Relaxed surfaces of TaMoN (P4/nmm)

Miller indices refer to the conventional cell with roughly a = 3.1 Å, c = 7.8 Å. A slab's termination, or an adsorbate's site, needn't be the most stable one. Unless it was free, the lattice is the bulk crystal's, which may come from another functional.

A (107) slab (20 Mo, 20 N and 20 Ta atoms), relaxed in PBEsol:
60
Lattice="3.0658 0 0 0 22.8166 0 0 0 27.602" pbc="T T F"
N 2.299 20.882 7.788
Ta 0.766 22.436 7.763
Ta 0.766 19.593 8.643
Mo 2.299 1.744 8.659
N 2.299 18.058 8.817
Mo 0.766 3.602 9.53
Ta 0.766 16.765 9.679
N 2.299 15.232 9.836
Mo 2.299 21.676 9.832
N 0.766 7.106 10.503
Mo 0.766 0.845 10.616
Ta 0.766 13.932 10.672
Ta 2.299 5.889 10.754
N 2.299 12.386 10.809
Mo 2.299 18.814 10.875
N 0.766 4.409 11.543
Ta 0.766 11.045 11.624
Mo 0.766 20.759 11.729
Ta 2.299 2.905 11.794
N 2.299 9.542 11.756
Mo 2.299 15.969 11.899
Ta 0.766 8.151 12.401
N 0.766 1.57 12.635
N 2.299 6.571 12.78
Mo 0.766 17.894 12.817
Ta 2.299 0.035 12.897
Mo 2.299 13.088 12.871
Ta 0.766 5.219 13.581
N 0.766 21.519 13.724
Mo 2.299 10.177 13.822
Mo 0.766 15.017 13.78
N 2.299 3.676 13.878
Ta 2.299 19.976 14.021
Ta 0.766 2.343 14.705
Mo 0.766 12.106 14.731
Mo 2.299 7.301 14.785
N 0.766 18.624 14.822
N 2.299 0.808 14.967
Ta 2.299 17.044 15.201
Mo 0.766 9.226 15.703
N 0.766 15.653 15.846
Ta 0.766 22.29 15.808
Mo 2.299 4.436 15.873
Ta 2.299 14.15 15.978
N 2.299 20.785 16.059
Mo 0.766 6.38 16.727
N 0.766 12.809 16.793
Ta 0.766 19.306 16.848
Ta 2.299 11.262 16.93
Mo 2.299 1.533 16.986
N 2.299 18.089 17.1
Mo 0.766 3.518 17.77
N 0.766 9.963 17.766
Ta 2.299 8.43 17.923
Mo 2.299 21.592 18.072
N 0.766 7.136 18.786
Mo 0.766 0.634 18.943
Ta 2.299 5.602 18.959
Ta 2.299 2.759 19.839
N 0.766 4.313 19.814

A (322) slab (26 Mo, 26 N and 26 Ta atoms), relaxed in PBEsol with the first 30 atoms held:
78
Lattice="8.3323 0 0 3.3842 10.5232 0 0 0 25.3472" pbc="T T F"
Ta 6.303 3.555 10.772
Mo 5.146 6.161 10.79
Ta 8.105 0.743 10.902
Mo 4.315 8.661 10.884
N 8.385 2.886 11.252
N 7.151 5.516 11.253
Ta 7.431 7.659 11.603
Mo 6.274 10.264 11.621
Mo 2.059 2.241 11.715
Ta 9.233 4.846 11.733
N 9.513 6.989 12.083
N 8.279 9.619 12.083
Ta 5.175 1.239 12.433
Mo 4.018 3.844 12.452
Mo 3.187 6.344 12.545
Ta 10.361 8.949 12.563
N 7.257 0.569 12.913
N 6.023 3.199 12.914
Ta 6.303 5.342 13.264
Mo 5.146 7.947 13.282
Ta 8.105 2.529 13.394
Mo 4.315 10.447 13.376
N 8.385 4.672 13.744
N 7.151 7.302 13.744
Mo 2.89 1.527 14.113
Ta 7.431 9.445 14.094
Mo 2.059 4.027 14.206
Ta 9.233 6.633 14.225
N 4.895 0.882 14.575
N 9.513 8.775 14.574
Mo 4.086 0.255 7.633
Mo 3.196 2.812 7.656
Ta 2.061 5.424 7.838
N 2.536 7.54 7.779
Ta 8.867 8.154 7.764
N 9.462 10.198 7.771
Mo 5.1 4.319 8.306
Mo 4.388 6.843 8.422
Ta 6.43 1.702 8.46
Ta 11.348 9.517 8.529
N 7.125 3.712 8.639
N 8.445 1.068 8.66
Ta 7.399 5.771 9.114
Mo 6.258 8.478 9.058
Mo 2.064 0.444 9.179
Ta 9.135 3.01 9.197
N 8.237 7.787 9.639
N 9.496 5.158 9.653
Mo 4.005 2.059 9.939
Ta 8.57 9.959 9.919
Mo 3.202 4.542 10.07
Ta 10.321 7.16 10.061
N 6.025 1.394 10.447
N 10.621 9.311 10.458
Ta 5.188 3.03 14.927
Mo 3.989 5.649 14.934
Mo 3.19 8.153 15.026
Ta 6.96 0.206 15.073
N 7.287 2.374 15.374
N 6.035 5.015 15.376
Ta 6.359 7.169 15.85
Mo 5.135 9.748 15.81
Mo 0.974 1.692 15.908
Ta 8.185 4.367 15.993
N 8.414 6.476 16.297
N 7.099 9.106 16.305
Ta 4.187 0.653 16.483
Mo 2.852 3.342 16.557
Ta 9.134 8.472 16.56
Mo 2.081 5.843 16.663
N 4.675 2.622 17.202
N 9.45 10.508 17.215
Ta 6.686 2.095 17.275
Ta 5.342 4.755 17.276
Mo 3.878 7.509 17.352
Mo 11.436 10.008 17.388
N 7.128 3.985 17.746
N 5.595 6.669 17.736

A (311) slab (22 Mo, 22 N and 22 Ta atoms), relaxed in PBEsol:
66
Lattice="8.3323 0 0 3.3842 9.0852 0 0 0 25.7979" pbc="T T F"
Ta 8.909 5.636 7.744
N 2.466 4.917 7.751
Mo 4.283 4.088 8.067
N 9.493 7.504 8.278
Mo 7.441 8.071 8.304
Ta 7.686 2.861 8.63
N 1.23 2.147 8.714
Ta 3.07 6.649 8.907
Mo 3.159 1.397 8.965
Mo 6.234 5.42 9.037
N 8.299 4.688 9.424
Ta 6.393 0.12 9.474
N 3.498 8.563 9.642
Ta 2.049 3.897 9.654
Mo 5.473 7.8 9.878
Mo 5.139 2.718 10.04
Ta 8.582 6.673 10.319
N 7.151 1.96 10.403
Ta 0.879 1.153 10.62
N 2.3 5.869 10.647
Mo 4.335 5.105 10.861
Mo 4.01 0.069 11.053
Ta 7.438 3.943 11.268
N 9.414 8.394 11.384
N 9.512 3.171 11.577
Ta 3.166 7.608 11.644
Mo 3.186 2.424 11.84
Mo 6.263 6.453 12
Ta 6.298 1.287 12.265
N 8.274 5.721 12.257
Ta 2.045 4.942 12.543
N 8.387 0.489 12.563
Mo 5.451 8.833 12.822
Mo 5.138 3.776 12.976
N 7.15 3.035 13.235
Ta 8.544 7.667 13.254
Ta 0.907 2.237 13.533
N 10.646 6.888 13.541
Mo 4.325 6.156 13.798
Mo 4.018 1.1 13.957
N 6.025 0.353 14.22
Ta 7.423 5.002 14.154
N 9.507 4.215 14.414
Ta 11.482 8.666 14.53
Mo 3.195 3.455 14.745
Mo 6.253 7.505 14.937
Ta 6.325 2.371 15.178
N 8.289 6.74 15.151
N 8.385 1.564 15.394
Ta 10.339 5.936 15.479
Mo 2.065 0.806 15.758
Mo 5.115 4.809 15.92
Ta 8.54 8.712 16.144
N 7.09 4.047 16.156
Ta 9.143 3.404 16.324
N 10.622 7.921 16.374
Mo 4.045 2.127 16.833
Mo 4.355 7.189 16.761
Ta 7.518 5.96 16.891
N 5.975 1.377 17.084
Ta 7.851 0.663 17.168
Mo 3.148 4.538 17.494
N 9.427 5.105 17.52
Mo 6.305 8.521 17.731
N 8.123 7.692 18.047
Ta 10.012 6.973 18.054

A (212) slab (16 Mo, 16 N and 16 Ta atoms), relaxed in PBEsol with the first 18 atoms held:
48
Lattice="6.8554 0 0 1.3711 8.2188 0 0 0 24.6957" pbc="T T F"
Ta 4.456 3.601 10.58
Mo 6.513 5.575 10.609
Ta 2.399 0.974 10.783
Mo 1.714 7.218 10.755
N 4.456 1.49 11.328
N 6.513 3.542 11.329
Ta 1.714 4.058 11.873
Mo 3.77 6.033 11.901
Mo 5.827 7.676 12.047
Ta 6.513 1.431 12.076
N 1.714 1.948 12.62
N 3.77 3.999 12.621
Ta 5.827 4.516 13.165
Mo 7.884 6.49 13.194
Mo 3.085 8.133 13.34
Ta 3.77 1.888 13.368
N 5.827 2.405 13.913
N 1.028 4.457 13.914
N 1.191 2.159 7.617
N 7.44 7.994 7.653
Mo 5.033 4.64 8.117
Ta 1.017 0.273 8.31
Ta 3.052 2.499 8.291
Mo 7.161 6.176 8.256
N 3.153 0.469 8.671
N 5.18 2.62 8.689
Ta 7.132 3.165 9.158
Mo 2.396 5.139 9.301
Ta 5.124 0.545 9.399
Mo 4.457 6.75 9.443
N 0.33 1.062 10.061
N 2.364 3.093 10.077
Ta 3.093 4.937 14.464
Mo 5.149 6.985 14.468
Mo 5.802 0.374 14.668
Ta 1.021 2.375 14.69
N 5.198 4.929 15.147
N 3.143 2.834 15.172
Ta 7.274 5.388 15.812
Mo 2.378 7.445 15.81
Mo 3.114 0.819 16.01
Ta 5.253 2.863 15.957
N 7.168 3.385 16.634
N 2.371 5.514 16.638
Ta 4.448 5.904 16.789
Ta 2.386 3.45 16.925
Mo 6.5 7.898 17.014
Mo 0.395 1.315 17.104

A (302) slab (22 Mo, 22 N and 22 Ta atoms), relaxed in PBEsol:
66
Lattice="3.0658 0 0 0 24.0386 0 0 0 25.9245" pbc="T T F"
Mo 0.766 11.838 7.639
Ta 2.299 5.992 7.752
N 2.299 7.944 8.104
N 0.766 13.836 8.087
Mo 0.766 3.524 8.486
Mo 2.299 9.986 8.542
Ta 2.299 21.686 8.674
Ta 0.766 15.723 8.756
N 2.299 23.652 9.005
N 0.766 5.663 9.099
Mo 2.299 1.67 9.413
Mo 0.766 19.279 9.387
Ta 2.299 13.198 9.486
Ta 0.766 7.792 9.644
N 0.766 21.378 10.026
N 2.299 15.309 10.085
Ta 2.299 4.912 10.414
Mo 0.766 10.991 10.455
Mo 2.299 17.453 10.47
Ta 0.766 23.543 10.532
N 2.299 7.077 11.043
N 0.766 13.079 11.058
Mo 0.766 2.703 11.345
Ta 2.299 20.644 11.34
Mo 2.299 9.178 11.587
Ta 0.766 15.258 11.608
N 2.299 22.82 11.944
N 0.766 4.796 11.966
Ta 2.299 12.38 12.432
Mo 0.766 18.458 12.377
Mo 2.299 0.879 12.469
Ta 0.766 6.992 12.56
N 0.766 20.547 12.914
N 2.299 14.565 13.011
Ta 2.299 4.081 13.365
Mo 0.766 10.194 13.456
Mo 2.299 16.654 13.547
Ta 0.766 22.731 13.493
N 2.299 6.277 13.959
N 0.766 12.292 13.981
Mo 0.766 1.895 14.337
Ta 2.299 19.853 14.317
Mo 2.299 8.37 14.579
Ta 0.766 14.468 14.584
N 0.766 3.996 14.881
N 2.299 22.033 14.867
Ta 2.299 11.568 15.393
Mo 2.299 0.082 15.47
Ta 0.766 6.161 15.51
Mo 0.766 17.658 15.454
N 0.766 19.802 15.84
N 2.299 13.734 15.899
Ta 2.299 3.28 16.281
Ta 0.766 21.913 16.439
Mo 0.766 9.403 16.511
Mo 2.299 15.832 16.538
N 2.299 5.41 16.825
N 0.766 11.46 16.919
Ta 2.299 19.389 17.169
Ta 0.766 13.426 17.251
Mo 0.766 1.087 17.383
Mo 2.299 7.549 17.438
N 0.766 3.129 17.82
N 2.299 21.276 17.837
Ta 0.766 5.081 18.173
Mo 2.299 23.274 18.286

A (203) slab (16 Mo, 16 N and 16 Ta atoms), relaxed in PBEsol:
48
Lattice="3.0658 0 0 0 18.0197 0 0 0 25.4262" pbc="T T F"
Ta 2.299 4.541 7.79
N 0.766 13.705 7.826
Mo 0.766 1.995 7.869
Mo 2.299 18.011 8.369
N 2.299 6.347 8.622
Ta 2.299 12.892 8.762
Ta 0.766 15.626 8.831
N 0.766 3.88 9.018
Mo 0.766 10.247 9.155
Mo 2.299 8.204 9.569
N 2.299 14.58 9.998
Ta 2.299 2.815 10.093
Ta 0.766 5.811 10.072
N 0.766 12.131 10.265
Mo 0.766 0.454 10.451
Mo 2.299 16.411 11.073
N 2.299 4.746 11.237
Ta 2.299 11.079 11.369
Ta 0.766 13.997 11.447
N 0.766 2.303 11.568
Mo 0.766 8.687 11.69
Mo 2.299 6.631 12.301
N 2.299 12.98 12.592
Ta 2.299 1.243 12.745
Ta 0.766 4.258 12.681
N 0.766 10.541 12.834
Mo 0.766 16.89 13.125
Mo 2.299 14.834 13.736
N 2.299 3.198 13.858
Ta 2.299 9.523 13.98
Ta 0.766 12.442 14.057
N 0.766 0.755 14.189
Mo 0.766 7.11 14.354
Mo 2.299 5.047 14.975
N 2.299 11.389 15.161
Ta 0.766 2.686 15.333
N 0.766 8.941 15.428
Ta 2.299 17.709 15.354
Mo 0.766 15.316 15.857
Mo 2.299 13.273 16.271
N 2.299 1.621 16.408
Ta 2.299 7.894 16.595
Ta 0.766 10.629 16.664
N 0.766 17.173 16.804
Mo 0.766 5.509 17.057
Ta 0.766 0.96 17.636
Mo 2.299 3.505 17.557
N 2.299 9.815 17.6

A (310) slab (22 Mo, 22 N and 22 Ta atoms), relaxed in PBEsol:
66
Lattice="7.7478 0 0 0 9.695 0 0 0 25.5645" pbc="T T F"
N 6.746 9.328 7.461
Mo 4.693 9.257 7.556
Ta 1.011 9.392 7.682
N 1.089 1.632 8.245
Mo 3.235 1.435 8.419
N 6.741 6.323 8.442
Mo 4.699 6.355 8.482
Ta 6.639 1.482 8.604
Ta 0.984 6.323 8.614
N 6.748 3.442 9.327
Mo 3.133 8.228 9.304
Mo 4.628 3.39 9.403
N 0.947 8.258 9.394
Ta 6.491 8.258 9.354
Ta 1.156 3.319 9.474
Mo 3.137 5.317 10.271
Ta 6.489 5.263 10.321
Ta 1.284 0.504 10.354
Mo 4.617 0.482 10.353
N 6.802 0.482 10.392
N 0.957 5.304 10.391
Mo 3.131 2.427 11.309
Ta 6.484 2.422 11.327
Ta 1.268 7.26 11.32
Mo 4.628 7.259 11.307
N 6.784 7.256 11.333
N 0.957 2.426 11.376
Ta 1.286 4.382 12.302
Mo 4.611 4.364 12.308
N 6.776 4.358 12.313
N 0.984 9.217 12.262
Mo 3.134 9.199 12.28
Ta 6.47 9.219 12.271
Ta 1.278 1.445 13.294
N 6.764 1.448 13.302
Mo 4.613 1.466 13.285
N 0.972 6.307 13.252
Mo 3.137 6.301 13.256
Ta 6.462 6.283 13.263
N 0.964 3.408 14.232
Ta 6.48 3.405 14.245
Ta 1.264 8.242 14.237
N 6.791 8.239 14.189
Mo 3.12 3.406 14.258
Mo 4.617 8.237 14.256
N 0.945 0.488 15.173
Mo 3.13 0.487 15.212
Ta 6.464 0.465 15.211
Ta 1.259 5.402 15.244
N 6.791 5.361 15.173
Mo 4.61 5.347 15.293
Ta 6.591 7.345 16.091
Ta 1.257 2.407 16.211
N 6.801 2.407 16.17
N 0.999 7.223 16.238
Mo 3.119 7.275 16.161
Mo 4.615 2.437 16.26
Ta 6.764 4.342 16.951
Ta 1.109 9.182 16.961
N 1.007 4.342 17.122
Mo 3.049 4.31 17.083
Mo 4.513 9.23 17.146
N 6.659 9.033 17.32
Ta 6.737 1.273 17.882
Mo 3.055 1.408 18.008
N 1.002 1.336 18.103
